Relaxed crystal structures

Sc2Ni12Ge7 (P-6), relaxed in r2SCAN:
{"group": "P-6", "cell": {"a": 9.341, "c": 3.611}, "sites": [["Sc", "1a", 0, 0, 0], ["Sc", "1d", "1/3", "2/3", 0.5], ["Ni", "3j", 0.1075, 0.3877, 0], ["Ni", "3j", 0.3867, 0.2113, 0], ["Ni", "3k", 0.0459, 0.7624, 0.5], ["Ni", "3k", 0.5429, 0.1172, 0.5], ["Ge", "1e", "2/3", "1/3", 0], ["Ge", "3j", 0.0738, 0.6139, 0], ["Ge", "3k", 0.254, 0.0387, 0.5]]}

Sc2Hf3Ge4 (Pnma), relaxed in r2SCAN:
{"group": "Pnma", "cell": {"a": 7.123, "b": 13.526, "c": 7.19}, "sites": [["Sc", "8d", -0.0218, 0.0985, 0.8228], ["Hf", "4c", 0.3082, 0.25, 0.0001], ["Hf", "8d", 0.1353, 0.1229, 0.3346], ["Ge", "4c", 0.935, 0.25, 0.1177], ["Ge", "4c", 0.1698, 0.25, 0.646], ["Ge", "8d", 0.207, 0.9577, 0.5341]]}

ScTa4Ge3 (I4/mcm), relaxed in r2SCAN:
{"group": "I4/mcm", "cell": {"a": 6.7, "c": 12.014}, "sites": [["Sc", "4c", 0, 0, 0], ["Ta", "16l", 0.1599, 0.6599, 0.1559], ["Ge", "4a", 0, 0, 0.25], ["Ge", "8h", 0.3634, 0.8634, 0]]}

ScTaGe (P-62m), relaxed in r2SCAN:
{"group": "P-62m", "cell": {"a": 7.054, "c": 3.918}, "sites": [["Sc", "3g", 0.598, 0, 0.5], ["Ta", "3f", 0.2416, 0, 0], ["Ge", "2c", "1/3", "2/3", 0], ["Ge", "1b", 0, 0, 0.5]]}

ScTaGe (Pnma), relaxed in r2SCAN:
{"group": "Pnma", "cell": {"a": 7.065, "b": 3.738, "c": 8.507}, "sites": [["Sc", "4c", 0.0482, 0.25, 0.6699], ["Ta", "4c", 0.1252, 0.25, 0.0554], ["Ge", "4c", 0.2446, 0.25, 0.3602]]}

ScMoGe (P-62m), relaxed in r2SCAN:
{"group": "P-62m", "cell": {"a": 7.078, "c": 3.629}, "sites": [["Sc", "3g", 0.6053, 0, 0.5], ["Mo", "3f", 0.257, 0, 0], ["Ge", "2c", "1/3", "2/3", 0], ["Ge", "1b", 0, 0, 0.5]]}

ScVGe (P-62m), no spin, relaxed in r2SCAN:
{"group": "P-62m", "cell": {"a": 6.7, "c": 4.003}, "sites": [["Sc", "3g", 0.5905, 0, 0.5], ["V", "3f", 0.2182, 0, 0], ["Ge", "2c", "1/3", "2/3", 0], ["Ge", "1b", 0, 0, 0.5]]}

ScMoGe (P-62m), no spin, relaxed in r2SCAN:
{"group": "P-62m", "cell": {"a": 7.036, "c": 3.652}, "sites": [["Sc", "3g", 0.6046, 0, 0.5], ["Mo", "3f", 0.2576, 0, 0], ["Ge", "2c", "1/3", "2/3", 0], ["Ge", "1b", 0, 0, 0.5]]}

ScMoGe (I4/mmm), relaxed in r2SCAN:
{"group": "I4/mmm", "cell": {"a": 3.829, "c": 14.435}, "sites": [["Sc", "4e", 0, 0, 0.3299], ["Mo", "4c", 0, 0.5, 0], ["Ge", "4e", 0, 0, 0.1345]]}
